Relaxed point defects in RuMg8Tl3F27N6H24 (R-3)

Each is one defect in a periodic cell, named by the atoms that it adds and removes. Nearby atoms may have rearranged, and its site needn't be the most stable one. Unless it was free, the lattice is the bulk crystal's, which may come from another functional.

Ru in place of one F atom (F26H24Mg8N6Ru2Tl3, charge -1), loosely relaxed in r2SCAN:
69
Lattice="-4.9947 2.8837 7.0334 -4.9947 -2.8837 -7.0334 0 -5.7674 7.0334" pbc="T T T"
Tl -5.012 -2.834 -3.701
H -6.425 -0.831 -1.501
H -2.407 -2.37 -1.368
F -4.003 -1.61 -1.375
H -5.729 -5.347 -1.281
F -6.496 -2.733 -1.302
F -4.184 -4.5 -1.246
Mg -4.779 -3.129 -0.149
H -3.896 -0.72 0.215
H -3.707 -6.143 0.322
F -5.626 -4.708 0.97
Ru -6.418 -1.595 1.013
N -4.453 -0.539 1.048
F -8.068 0.146 1.041
F -5.944 -7.243 1.147
H -3.139 -4.743 1.056
H -8.031 -3.722 1.113
F -3.162 -3.043 1.074
N -8.179 -2.715 1.104
N -3.252 -5.759 1.155
F -0.829 -1.454 1.153
H -5.606 -2.813 1.453
H -3.869 -0.846 1.824
H -8.759 -2.524 1.918
H -3.839 -5.924 1.976
Mg -6.621 -5.759 2.266
Mg -1.58 -2.863 2.325
H -6.392 -1.574 2.536
Mg -6.625 0.296 2.639
F -2.461 -1.397 3.439
F -7.423 -7.114 3.49
F -2.451 -6.938 3.532
F -4.924 -5.72 3.49
F -7.35 -4.221 3.494
F -9.892 -2.809 3.471
F -2.409 -4.238 3.565
Tl -4.835 -2.872 3.593
F -4.941 0.184 3.684
F -7.636 -1.006 3.901
Mg -8.189 -2.766 4.61
Mg -3.178 0.067 4.623
Mg -3.308 -5.697 4.728
H -6.961 -5.155 4.886
H -1.851 -3.466 4.998
H -5.814 0.266 5.2
N -6.56 -5.599 5.724
F -8.995 -4.21 5.802
F -3.941 1.485 5.789
F -1.715 -5.755 5.878
H -5.655 -5.146 5.925
N -1.638 -2.938 5.852
F -6.544 -2.736 5.858
F -3.972 -1.389 5.851
N -6.502 0.107 5.943
F -4.171 -4.34 5.959
H -2.384 -2.253 6.012
H -6.607 -0.904 6.067
H -7.2 -5.462 6.517
H -1.576 -3.571 6.658
H -6.192 0.556 6.813
Ru -9.919 -5.725 6.986
Mg -4.894 -2.736 7.08
H -3.779 0.357 7.332
H -4.503 -5.293 8.16
F -3.29 -2.782 8.226
F -5.727 -1.359 8.224
F -5.828 -4.039 8.336
H -7.322 -3.308 8.302
Tl -4.862 -2.737 10.606

Ru in place of one F atom (F26H24Mg8N6Ru2Tl3, charge +2, atomic moments summing to 0.8 μB), loosely relaxed in r2SCAN:
69
Lattice="-4.9947 2.8837 7.0334 -4.9947 -2.8837 -7.0334 0 -5.7674 7.0334" pbc="T T T"
Tl -5.057 -2.879 -3.738
H -5.778 -5.27 -1.478
F -4.091 -4.369 -1.359
H -2.581 -2.498 -1.39
F -6.65 -2.852 -1.292
H -6.608 -1.042 -1.349
F -4.173 -1.5 -1.248
Mg -4.957 -3.016 -0.372
H -8.683 -2.311 0.187
H -3.735 -6.147 0.32
H -2.633 -0.029 0.327
H -7.673 -3.452 0.895
H -4.144 -0.403 0.939
H -3.385 -4.654 1.03
N -8.486 -2.848 1.042
F -5.845 -7.044 1.138
F -5.953 -3.958 1.143
F -0.933 -1.544 1.128
F -8.205 0.061 1.122
N -3.249 0.056 1.146
N -3.372 -5.669 1.158
F -3.638 -2.737 1.156
H -8.299 -2.212 1.821
H -3.942 -5.897 1.982
H -2.834 -0.417 1.953
Ru -5.496 -2.055 2.07
Mg -6.711 -5.755 2.401
Mg -1.634 -2.903 2.434
Mg -6.745 0.301 2.375
F -7.299 -1.529 3.173
F -4.997 -0.225 3.236
F -4.974 -5.781 3.48
F -9.924 -2.894 3.492
F -2.473 -1.459 3.477
F -2.503 1.411 3.488
F -2.527 -7.176 3.593
F -7.429 -4.37 3.601
F -2.473 -4.337 3.6
Tl -4.752 -3.234 4.162
Mg -8.243 -2.895 4.606
Mg -3.297 -0.05 4.6
Mg -3.346 -5.849 4.721
H -7.039 -5.314 5.07
H -1.854 -3.571 5.128
H -5.993 0.293 5.146
F -4.172 1.338 5.767
N -6.673 -5.806 5.895
F -1.758 -5.789 5.871
F -9.082 -4.212 5.883
N -1.613 -2.899 5.866
F -6.613 -2.779 5.881
F -4.077 -1.479 5.893
H -6.672 -1.017 5.938
N -6.65 0.011 5.871
F -4.184 -4.449 6.05
H -2.404 -2.263 6.019
H -5.75 -5.427 6.127
H -7.315 -5.661 6.686
H -1.392 -3.413 6.732
H -6.34 0.43 6.761
Mg -4.988 -2.816 7.18
F -5.878 -4.194 8.254
H -7.398 -3.086 8.337
F -3.334 -2.849 8.275
F -5.877 -1.401 8.262
H -4.315 -0.533 8.294
H -3.405 -4.721 8.385
Tl -4.945 -2.814 10.677
Ru -4.997 -2.87 14.04

Ru in place of one F atom (F26H24Mg8N6Ru2Tl3, charge -2, atomic moments summing to 0.9 μB), loosely relaxed in r2SCAN:
69
Lattice="-4.9947 2.8837 7.0334 -4.9947 -2.8837 -7.0334 0 -5.7674 7.0334" pbc="T T T"
Tl -4.875 -3.074 -3.224
H -3.825 -2.639 -1.261
H -6.789 -0.985 -1.216
Ru -3.028 -3.97 -1.136
F -6.667 -2.707 -1.134
F -4.406 -0.917 -1.078
H -4.381 -4.841 -1.046
H -6.193 -6.157 -0.428
Mg -5.121 -2.925 0.118
H -3.604 -5.292 0.308
H -8.519 -2.375 0.266
H -2.728 -0.125 0.328
H -3.787 -6.844 1.037
H -7.605 -3.603 0.97
H -4.209 -0.462 1.011
N -8.381 -2.944 1.11
F -5.912 -7.223 1.211
N -3.434 -5.9 1.207
F -5.804 -1.409 1.208
F -8.236 -0.057 1.201
N -3.305 -0.008 1.169
F -5.989 -4.287 1.29
F -0.888 -1.534 1.292
F -3.443 -2.917 1.352
H -8.145 -2.333 1.901
H -3.932 -5.521 2.013
H -2.848 -0.437 1.98
Mg -6.69 -5.848 2.355
Mg -1.747 -2.969 2.357
Mg -6.623 -0.018 2.388
F -7.465 -1.613 3.319
F -5.012 -5.712 3.465
F -7.532 -4.466 3.526
F -2.527 -4.396 3.487
F -2.536 -1.455 3.452
F -4.943 -0.03 3.496
F -7.493 1.436 3.517
F -2.526 1.414 3.531
Tl -5.008 -2.868 3.579
Mg -8.483 -3.124 4.541
Mg -3.389 -5.693 4.694
Mg -3.235 -0.079 4.674
H -7.077 -5.298 5.041
H -1.487 -3.372 5.027
H -6.364 0.8 5.117
F -9.137 -4.471 5.772
F -4.22 -4.193 5.816
N -1.595 -2.76 5.826
H -5.478 -0.401 5.807
F -1.779 -5.79 5.883
N -6.731 -5.731 5.897
F -6.654 -2.946 5.871
F -4.115 -1.458 5.887
N -6.336 0.135 5.876
F -3.99 1.38 5.876
H -5.738 -5.515 6.031
H -2.592 -2.721 5.992
H -7.29 -5.437 6.695
H -6.278 0.669 6.736
Mg -5.018 -2.899 7.04
Ru -5.012 2.817 7.065
F -5.857 -4.322 8.241
F -5.832 -1.505 8.219
F -3.418 -2.967 8.288
H -4.251 -0.574 8.341
H -3.435 -4.772 8.359
H -7.432 -3.076 8.442
F -5.021 -0.208 10.393
Tl -5.053 -3.013 10.604

Ru in place of one N atom (F27H24Mg8N5Ru2Tl3, charge +1), loosely relaxed in r2SCAN:
69
Lattice="-4.9947 2.8837 7.0334 -4.9947 -2.8837 -7.0334 0 -5.7674 7.0334" pbc="T T T"
Tl -5.005 -2.893 -3.681
H -5.964 -5.18 -1.424
H -6.632 -0.946 -1.408
H -2.584 -2.486 -1.342
F -6.679 -2.837 -1.244
F -4.125 -1.518 -1.172
F -4.349 -4.42 -1.097
Mg -5.125 -2.738 -0.073
H -8.556 -2.289 0.319
H -2.726 -0.166 0.33
Ru -4.011 -5.249 0.889
H -7.578 -3.507 0.927
F -5.503 -6.87 1.032
F -3.288 -3.267 1.009
H -4.261 -0.377 1.001
N -8.355 -2.88 1.137
F -0.892 -1.543 1.123
F -8.21 0.026 1.131
F -5.85 -4.267 1.165
F -5.763 -1.372 1.166
N -3.316 -0.006 1.157
H -8.11 -2.298 1.946
H -2.914 -0.471 1.98
H -3.801 -6.047 2.259
Mg -1.636 -2.962 2.338
H -3.557 -5.081 2.396
Mg -6.645 0.072 2.355
Mg -6.746 -5.755 2.475
F -2.546 -1.475 3.399
F -2.561 -7.195 3.538
F -7.537 -4.304 3.517
F -0.031 -2.847 3.506
F -7.548 -1.43 3.457
F -2.523 1.383 3.475
F -2.501 -4.315 3.604
Tl -5.043 -2.835 3.586
F -5.037 -0.017 3.56
F -5.179 -5.804 3.717
Mg -8.364 -2.866 4.602
Mg -3.332 -0.044 4.643
Mg -3.418 -5.802 4.747
H -1.931 -3.516 4.989
H -6.061 0.152 5.022
H -7.193 -5.23 5.123
F -9.13 -4.266 5.78
N -1.777 -2.895 5.792
F -6.631 -2.803 5.764
N -6.652 -0.013 5.843
F -1.772 -5.779 5.882
N -6.714 -5.725 5.878
F -4.238 -4.376 5.904
H -2.624 -2.323 5.922
F -4.106 -1.5 5.859
F -4.164 1.317 5.87
H -5.784 -5.306 5.995
H -6.721 -1.026 5.987
H -1.601 -3.454 6.626
H -7.256 -5.641 6.749
H -6.229 0.429 6.669
Ru -9.958 -5.743 6.998
Mg -4.962 -2.907 7.073
H -7.702 -2.973 7.18
H -7.639 -3.232 8.061
F -5.805 -4.289 8.242
F -3.261 -2.963 8.22
F -5.718 -1.457 8.242
H -3.389 -4.762 8.354
H -4.199 -0.558 8.369
Tl -5.055 -2.917 10.61

Ru in place of one N atom (F27H24Mg8N5Ru2Tl3, charge +3), loosely relaxed in r2SCAN:
69
Lattice="-4.9947 2.8837 7.0334 -4.9947 -2.8837 -7.0334 0 -5.7674 7.0334" pbc="T T T"
Tl -5.049 -2.894 -3.64
F -5.007 -5.695 -3.397
H -6.502 -1.008 -1.618
H -5.908 -5.241 -1.398
F -6.655 -2.831 -1.252
H -2.611 -2.431 -1.334
F -4.157 -1.455 -1.259
F -4.21 -4.473 -0.76
Mg -5.137 -2.648 -0.065
Ru -4.983 -8.612 0.04
H -3.626 -6.273 0.285
H -2.808 -0.2 0.336
H -8.67 -2.22 0.398
H -7.64 -3.406 0.946
F -5.573 -6.863 1.129
F -6.047 -4.271 1.106
H -4.31 -0.409 1.08
F -8.15 0.146 1.101
Ru -4.238 -5.168 1.22
N -8.452 -2.841 1.189
F -0.921 -1.511 1.177
F -5.831 -1.327 1.202
N -3.367 -0.012 1.178
H -2.604 -5.336 1.326
F -3.549 -3.211 1.284
H -2.98 -6.002 1.893
H -8.254 -2.308 2.041
H -2.928 -0.439 2.005
Mg -6.928 -5.715 2.421
Mg -1.634 -2.908 2.448
Mg -6.724 -0.068 2.522
F -4.879 -5.557 3.14
F -2.527 -7.122 3.437
F -2.547 -1.412 3.445
F -7.476 -7.214 3.493
F -7.524 -4.302 3.593
F -2.479 -4.28 3.62
F -7.601 -1.43 3.596
F -5.061 0.066 3.572
Tl -5.028 -2.74 3.65
Mg -3.324 -5.737 4.688
Mg -8.325 -2.872 4.726
Mg -3.336 0.034 4.656
H -2.011 -3.44 4.994
H -7.166 -5.281 5.062
H -6.059 0.132 5.131
N -6.639 -5.82 5.758
F -4.286 -4.353 5.846
N -1.78 -2.863 5.816
F -1.761 -5.765 5.938
H -5.731 -5.352 5.916
F -9.057 -4.284 5.922
F -4.108 -1.381 5.854
N -6.705 0.012 5.919
F -4.186 1.399 5.924
F -6.707 -2.858 5.991
H -2.542 -2.193 5.971
H -6.832 -0.988 6.104
H -7.187 -5.894 6.623
H -1.667 -3.47 6.626
H -6.308 0.473 6.75
Mg -4.934 -2.745 6.952
H -6.836 -4.182 7.641
F -5.984 -4.266 8.094
F -3.414 -2.968 8.202
H -3.439 -4.763 8.331
F -5.838 -1.464 8.273
H -4.267 -0.57 8.384
Tl -5.065 -2.856 10.708

Ru in place of one N atom (F27H24Mg8N5Ru2Tl3, charge -1), loosely relaxed in r2SCAN:
69
Lattice="-4.9947 2.8837 7.0334 -4.9947 -2.8837 -7.0334 0 -5.7674 7.0334" pbc="T T T"
Tl -4.973 -2.845 -3.673
H -5.939 -5.145 -1.389
H -2.573 -2.417 -1.3
H -6.601 -0.973 -1.278
F -4.302 -4.377 -1.164
F -6.624 -2.805 -1.17
F -4.153 -1.49 -1.226
Mg -4.955 -2.797 0.031
H -2.776 -0.113 0.317
H -8.472 -2.278 0.375
Ru -3.972 -5.607 0.881
H -2.856 -4.556 0.942
H -7.498 -3.494 0.986
F -5.955 -7.065 1.073
H -4.262 -0.349 1.054
F -5.837 -4.326 1.169
N -8.301 -2.894 1.175
F -3.35 -2.527 1.2
F -0.841 -1.512 1.192
F -5.803 -1.378 1.17
F -8.246 -0.153 1.161
N -3.331 0.062 1.163
H -8.103 -2.323 2.004
H -2.886 -0.384 1.969
H -3.824 -6.261 2.264
Mg -1.725 -2.918 2.335
Mg -6.733 -5.752 2.439
Mg -6.653 0.041 2.361
F -7.555 -4.307 3.511
Tl -4.989 -2.893 3.512
F -0.038 -2.812 3.487
F -7.545 -1.453 3.479
F -2.476 -1.39 3.508
F -2.554 1.431 3.521
F -2.482 -4.269 3.633
F -5.028 -0.047 3.601
F -7.458 1.344 3.656
F -5.254 -5.72 3.772
Mg -3.435 -5.779 4.61
Mg -8.367 -2.878 4.676
Mg -3.302 -0.022 4.688
H -1.909 -3.477 5.01
H -7.201 -5.322 5.108
H -6.077 0.058 5.099
F -9.325 -4.417 5.513
F -6.574 -2.793 5.708
N -1.748 -2.868 5.824
F -1.819 -5.787 5.859
N -6.731 -5.736 5.916
F -4.235 -4.357 5.893
F -4.088 -1.471 5.887
N -6.682 -0.016 5.925
F -4.124 1.338 5.879
H -5.815 -5.282 6.02
H -2.596 -2.303 5.97
H -6.847 -1.01 6.126
H -1.568 -3.442 6.655
H -6.237 0.434 6.732
H -7.299 -5.608 6.763
Ru -0.032 -5.77 6.998
Mg -5.048 -2.892 7.047
H -8.084 -3.739 7.168
F -5.741 -4.369 8.227
F -3.345 -2.905 8.234
F -5.653 -1.374 8.236
H -3.413 -4.693 8.333
H -7.592 -3.244 8.334
H -4.151 -0.582 8.36
Tl -5.113 -2.922 10.508

Ru in place of one N atom (F27H24Mg8N5Ru2Tl3, charge -3, atomic moments summing to 2 μB), loosely relaxed in r2SCAN:
69
Lattice="-4.9947 2.8837 7.0334 -4.9947 -2.8837 -7.0334 0 -5.7674 7.0334" pbc="T T T"
Tl -4.84 -2.616 -4.126
H -5.941 -5.038 -1.494
F -4.252 -4.136 -1.368
H -2.562 -2.534 -1.423
H -6.601 -0.927 -1.442
F -6.616 -2.819 -1.205
F -4.18 -1.435 -1.223
Mg -4.959 -2.865 -0.031
Ru -9.911 0.022 0.087
H -2.699 -0.003 0.233
H -2.843 -5.303 0.705
Ru -3.946 -6.38 0.896
F -6.179 -6.75 1.088
H -7.583 -3.385 1.087
N -8.517 -2.95 1.127
F -0.959 -1.802 1.117
H -4.093 -0.493 1.07
N -3.195 0.008 1.144
F -6.145 -4.056 1.209
F -3.347 -2.805 1.163
F -5.533 -1.381 1.192
F -7.866 -0.516 1.16
H -4.062 -4.858 1.275
H -8.501 -2.215 1.827
H -2.63 -0.464 1.851
Mg -1.741 -3.035 2.342
H -3.589 -6.261 2.395
Mg -6.824 -5.565 2.444
Mg -6.486 0.024 2.385
F -0.048 -2.867 3.448
Tl -4.989 -2.89 3.488
F -2.484 -1.479 3.463
F -7.389 -1.42 3.502
F -2.53 -4.301 3.626
F -7.618 -4.218 3.6
F -4.901 -0.082 3.586
F -5.306 -5.591 3.749
F -7.254 1.332 3.73
Mg -3.481 -5.812 4.585
Mg -8.373 -2.665 4.622
Mg -3.187 -0.065 4.615
H -1.859 -3.476 5.065
H -7.204 -5.183 5.193
H -5.973 0.104 5.176
F -9.265 -3.929 5.723
F -6.577 -2.777 5.733
F -1.967 -5.662 5.822
N -1.719 -2.775 5.797
F -4.042 1.149 5.808
N -6.722 -5.728 5.91
F -4.284 -4.346 5.896
H -2.598 -2.248 5.905
F -4.092 -1.539 5.867
N -6.665 -0.049 5.912
H -5.795 -5.307 6.045
H -6.762 -1.062 6.053
H -1.502 -3.247 6.688
H -7.262 -5.746 6.796
H -6.362 0.41 6.796
Mg -5.059 -2.942 7.095
H -3.734 0.378 7.255
H -7.457 -3.902 7.855
F -5.534 -4.424 8.322
F -3.459 -2.807 8.307
F -5.823 -1.555 8.274
H -3.371 -4.791 8.449
H -4.242 -0.756 8.381
F -2.542 -4.281 10.529
Tl -5.045 -2.896 10.897

Ru in place of one N atom (F27H24Mg8N5Ru2Tl3, charge -2, atomic moments summing to 1 μB), loosely relaxed in r2SCAN:
69
Lattice="-4.9947 2.8837 7.0334 -4.9947 -2.8837 -7.0334 0 -5.7674 7.0334" pbc="T T T"
Tl -4.898 -2.601 -3.953
H -5.922 -5.029 -1.419
H -2.543 -2.509 -1.396
H -6.598 -0.968 -1.383
F -4.255 -4.202 -1.342
F -6.586 -2.815 -1.245
F -4.122 -1.451 -1.22
Mg -4.949 -2.87 -0.024
Ru -9.957 0.004 0.031
H -2.708 -0.039 0.305
H -2.839 -5.348 0.677
Ru -3.987 -6.345 0.922
H -7.54 -3.385 1.044
H -4.178 -0.429 1.04
F -6.184 -6.777 1.125
N -8.466 -2.933 1.108
F -3.312 -2.77 1.149
F -0.855 -1.639 1.113
F -5.646 -1.373 1.148
F -8.079 -0.405 1.105
F -6.123 -4.075 1.197
N -3.262 0.019 1.171
H -4.046 -4.867 1.415
H -8.436 -2.24 1.852
H -2.781 -0.472 1.928
Mg -1.702 -2.982 2.319
H -3.671 -6.272 2.415
Mg -6.569 0.012 2.353
Mg -6.802 -5.569 2.459
F -2.455 -1.451 3.431
Tl -4.99 -2.891 3.479
F -0.035 -2.873 3.462
F -7.471 -1.431 3.458
F -4.942 -0.087 3.545
F -2.481 -4.292 3.631
F -7.613 -4.247 3.615
F -7.309 1.344 3.731
F -5.266 -5.61 3.786
Mg -3.417 -5.769 4.645
Mg -8.378 -2.736 4.649
Mg -3.204 -0.07 4.601
H -1.802 -3.453 5.042
H -5.977 0.089 5.124
H -7.156 -5.235 5.153
F -6.586 -2.794 5.728
F -9.254 -4.133 5.756
N -1.705 -2.783 5.809
F -4.083 -1.543 5.842
F -4.043 1.162 5.763
N -6.703 -5.748 5.911
F -1.817 -5.673 5.911
F -4.222 -4.356 5.915
H -2.591 -2.263 5.892
N -6.641 -0.05 5.891
H -6.755 -1.059 6.043
H -5.775 -5.336 6.055
H -1.532 -3.283 6.695
H -6.289 0.402 6.746
H -7.266 -5.705 6.772
Mg -5.047 -2.927 7.067
H -3.688 0.429 7.257
H -7.504 -3.831 7.917
F -5.812 -1.489 8.226
F -5.615 -4.407 8.288
F -3.476 -2.809 8.321
H -4.195 -0.742 8.336
H -3.39 -4.763 8.443
F -2.529 -4.291 10.526
Tl -5.049 -2.941 10.695

H in place of one N atom (F27H25Mg8N5RuTl3, charge +2), loosely relaxed in r2SCAN:
69
Lattice="-4.9947 2.8837 7.0334 -4.9947 -2.8837 -7.0334 0 -5.7674 7.0334" pbc="T T T"
Ru -4.997 -2.902 -6.921
Tl -5.027 -2.913 -3.604
H -2.594 -2.479 -1.353
H -6.568 -1.035 -1.37
H -5.821 -5.209 -1.323
F -6.666 -2.837 -1.279
F -4.228 -4.317 -1.207
F -4.146 -1.498 -1.216
Mg -5.125 -2.897 -0.103
H -3.753 -6.343 0.14
H -8.525 -2.333 0.299
H -2.745 -0.139 0.343
H -7.483 -3.436 1.034
H -4.255 -0.481 1.021
H -3.296 -4.441 1.096
F -5.967 -4.279 1.132
F -3.308 -3.432 1.132
N -8.344 -2.885 1.149
F -0.91 -1.61 1.13
F -5.727 -1.383 1.149
F -5.936 -7.123 1.184
H -3.339 -5.754 1.196
F -8.2 -0.014 1.207
N -3.344 -0.024 1.171
H -8.22 -2.263 1.951
H -2.893 -0.453 1.989
H -4.11 -5.809 2.25
Mg -6.84 -5.723 2.262
Mg -6.668 -0.047 2.442
Mg -1.517 -2.978 2.465
F -4.689 -5.753 3.085
F -2.496 -1.471 3.403
F -7.462 -7.163 3.499
Tl -4.988 -2.82 3.533
F -7.473 -1.459 3.48
F -4.993 0.062 3.5
F -7.464 -4.355 3.624
F -2.437 -4.333 3.614
F -9.914 -2.931 3.612
Mg -3.295 0.01 4.618
Mg -3.252 -5.8 4.744
Mg -8.252 -2.766 4.666
H -7.104 -5.332 5.063
H -1.87 -3.477 5.062
H -6.044 0.212 5.059
F -4.289 -4.398 5.845
F -4.076 -1.436 5.791
N -6.662 -5.8 5.865
N -1.678 -2.876 5.872
F -6.646 -2.765 5.856
N -6.657 0.011 5.854
F -4.087 1.378 5.913
F -1.741 -5.784 5.964
H -5.737 -5.37 6.012
H -2.478 -2.244 5.995
H -6.724 -1.007 5.97
F -8.988 -3.999 6.33
H -7.245 -5.714 6.706
H -1.545 -3.454 6.71
H -6.263 0.436 6.704
Mg -4.961 -2.764 6.923
F -6.242 -4.044 8.209
F -3.477 -2.978 8.208
H -7.088 -3.521 8.288
F -5.752 -1.459 8.254
H -4.15 -0.622 8.342
H -3.462 -4.784 8.362
F -7.455 -4.312 10.565
Tl -4.964 -2.892 10.75

H in place of one N atom (F27H25Mg8N5RuTl3, charge +1, atomic moments summing to 1 μB), loosely relaxed in r2SCAN:
69
Lattice="-4.9947 2.8837 7.0334 -4.9947 -2.8837 -7.0334 0 -5.7674 7.0334" pbc="T T T"
Tl -5.075 -2.955 -3.888
H -5.821 -5.185 -1.442
H -2.63 -2.523 -1.382
H -6.601 -1.036 -1.417
F -4.218 -4.215 -1.288
F -6.668 -2.844 -1.301
F -4.203 -1.484 -1.233
Mg -5.132 -2.885 -0.138
Ru -9.971 -0.012 -0.007
H -3.624 -6.163 0.196
H -8.629 -2.358 0.291
H -2.731 -0.12 0.35
H -7.537 -3.432 1.005
H -4.245 -0.482 1.016
F -5.896 -7.006 1.105
F -5.997 -4.239 1.111
N -8.402 -2.894 1.146
F -5.711 -1.38 1.133
F -8.111 0.024 1.117
H -3.351 -4.479 1.176
F -3.362 -3.444 1.153
F -1.108 -1.804 1.222
N -3.328 -0.046 1.189
H -3.318 -5.672 1.323
H -8.251 -2.259 1.933
H -2.88 -0.542 1.968
Mg -6.844 -5.705 2.238
H -4.121 -5.767 2.274
Mg -6.656 -0.045 2.421
Mg -1.555 -3.096 2.514
F -4.73 -5.747 3.107
F -7.485 -1.458 3.431
F -7.448 -7.179 3.464
Tl -5 -2.819 3.516
F -2.522 -1.531 3.457
F -4.99 0.019 3.493
F -7.451 -4.334 3.61
F -9.914 -2.966 3.631
F -2.479 -4.384 3.655
Mg -3.278 -0.039 4.599
Mg -3.311 -5.845 4.736
Mg -8.242 -2.717 4.674
H -7.097 -5.309 5.033
H -1.873 -3.523 5.109
H -6.028 0.317 5.154
N -6.682 -5.803 5.833
F -6.552 -2.695 5.788
F -4.035 -1.481 5.798
F -4.315 -4.416 5.851
N -1.633 -2.873 5.862
N -6.68 0.043 5.889
F -4.094 1.223 5.884
F -1.856 -5.838 5.974
H -5.751 -5.396 6.002
H -2.444 -2.262 6.017
H -6.669 -0.98 5.968
F -8.773 -3.737 6.351
H -7.281 -5.71 6.67
H -1.397 -3.402 6.718
H -6.391 0.469 6.794
Mg -4.931 -2.782 6.927
F -6.165 -4.064 8.215
F -3.449 -2.975 8.18
F -5.782 -1.554 8.274
H -6.932 -3.488 8.413
H -4.189 -0.64 8.384
H -3.437 -4.82 8.451
F -7.475 -4.325 10.533
Tl -4.912 -2.859 11.025

H in place of one Mg atom (F27H25Mg7N6RuTl3, charge -1), loosely relaxed in r2SCAN:
69
Lattice="-4.9947 2.8837 7.0334 -4.9947 -2.8837 -7.0334 0 -5.7674 7.0334" pbc="T T T"
Tl -5.01 -2.651 -3.734
F -5.028 -5.683 -3.477
H -6.599 -0.939 -1.473
F -6.6 -2.749 -1.368
H -2.527 -2.479 -1.343
H -5.829 -5.108 -1.161
F -4.194 -4.221 -1.231
F -4.058 -1.459 -1.226
Mg -4.964 -2.78 -0.098
Ru -9.923 -0.043 -0.062
H -2.698 -0.379 0.312
H -3.833 -6.165 0.399
H -8.383 -2.406 0.36
H -3.318 -4.695 1.036
F -5.821 -4.059 1.015
H -4.239 -0.522 0.987
F -5.866 -7.264 1.066
H -7.352 -3.518 1.143
F -3.254 -2.928 1.134
F -0.786 -1.606 1.111
F -5.73 -1.311 1.086
N -3.297 -0.125 1.101
F -8.16 0.022 1.116
N -3.444 -5.698 1.227
N -8.222 -2.945 1.219
H -4.096 -5.796 2.026
H -8.11 -2.301 2.009
H -2.899 -0.49 1.972
Mg -6.589 0.049 2.343
Mg -1.638 -2.901 2.375
Tl -5.163 -3.147 3.378
F -2.496 -1.405 3.428
F -7.503 -1.37 3.457
F -4.812 -5.748 3.568
F -2.422 -4.26 3.629
F -4.987 -0.021 3.56
F -7.592 -4.16 3.706
Mg -3.284 -5.751 4.696
Mg -8.359 -2.725 4.709
Mg -3.332 -0.131 4.669
H -7.042 -5.209 4.885
H -6.013 0.151 5.016
H -1.758 -3.458 5.223
N -6.655 -5.694 5.719
N -6.597 -0.01 5.844
F -1.733 -5.822 5.882
H -5.715 -5.32 5.897
F -4.191 -4.363 5.943
F -9.138 -4.135 5.94
F -6.671 -2.726 5.929
F -3.997 1.278 5.851
N -1.63 -2.849 6.036
F -4.047 -1.527 5.953
H -6.683 -1.027 5.986
H -2.487 -2.297 6.154
H -7.247 -5.535 6.542
H -6.173 0.427 6.673
H -1.431 -3.406 6.894
Mg -5.024 -2.913 7.077
H -3.354 -4.873 8.152
F -5.879 -4.258 8.241
F -5.722 -1.461 8.297
F -3.402 -3.148 8.438
H -4.046 -0.652 8.42
H -7.535 -3.246 8.48
H -2.892 -3.679 9.445
F -2.653 -4.271 10.326
F -7.412 -4.296 10.549
Tl -4.988 -2.746 10.737

H in place of one Ru atom (F27H25Mg8N6Tl3, charge -1), loosely relaxed in r2SCAN:
69
Lattice="-4.9947 2.8837 7.0334 -4.9947 -2.8837 -7.0334 0 -5.7674 7.0334" pbc="T T T"
Tl -4.965 -2.815 -3.877
F -4.995 -5.699 -3.595
F -7.568 -1.394 -3.377
H -2.723 -2.549 -1.539
H -5.78 -5.271 -1.276
F -4.23 -1.483 -1.253
H -6.658 -0.936 -1.327
F -4.253 -4.266 -1.236
F -6.69 -2.813 -1.148
Mg -5 -2.85 -0.026
H -3.716 -6.333 0.175
H -2.594 -0.024 0.238
H -8.284 -2.435 0.335
H -3.294 -4.857 0.922
F -0.68 -1.589 0.907
H -4.112 -0.389 0.927
N -3.399 -5.869 1.054
F -3.273 -2.964 1.116
N -3.206 0.069 1.079
F -5.87 -4.228 1.198
H -7.356 -3.489 1.229
N -8.199 -2.894 1.242
F -5.635 -1.362 1.192
F -5.965 -7.016 1.32
F -8.092 -0.048 1.267
H -4.104 -6.032 1.776
H -2.766 -0.36 1.899
H -8.088 -2.176 1.963
Mg -1.66 -2.948 2.344
Mg -6.529 0.064 2.384
Mg -6.772 -5.71 2.461
F -2.462 -1.394 3.384
F -2.523 -7.18 3.5
F -5.045 -5.709 3.506
F -2.521 -4.291 3.546
Tl -4.966 -2.876 3.53
F -7.433 -1.4 3.5
F -7.48 -4.239 3.556
F -4.976 0.034 3.639
Mg -8.334 -2.753 4.629
Mg -3.451 -5.771 4.661
Mg -3.276 -0.062 4.699
H -6.099 0.216 5.08
H -7.341 -5.23 5.28
H -1.748 -3.671 5.267
F -1.897 -5.784 5.787
F -9.066 -4.116 5.751
N -6.801 -0.016 5.787
F -4.321 -4.351 5.887
F -6.648 -2.72 5.877
F -4.027 -1.519 5.875
H -6.819 -1.042 5.907
N -6.802 -5.729 5.99
N -1.581 -2.986 6.006
H -5.889 -5.269 6.094
H -2.426 -2.416 6.125
F -4.293 1.248 6.095
H -6.57 0.428 6.674
H -7.342 -5.711 6.885
H -1.347 -3.497 6.884
H -4.987 1.368 7.044
Mg -5 -2.852 7.08
F -5.76 -1.403 8.226
H -3.348 -4.698 8.292
F -5.816 -4.229 8.279
F -3.388 -2.875 8.285
H -7.497 -3.396 8.367
H -4.039 -0.576 8.457
Tl -5.048 -2.819 10.909
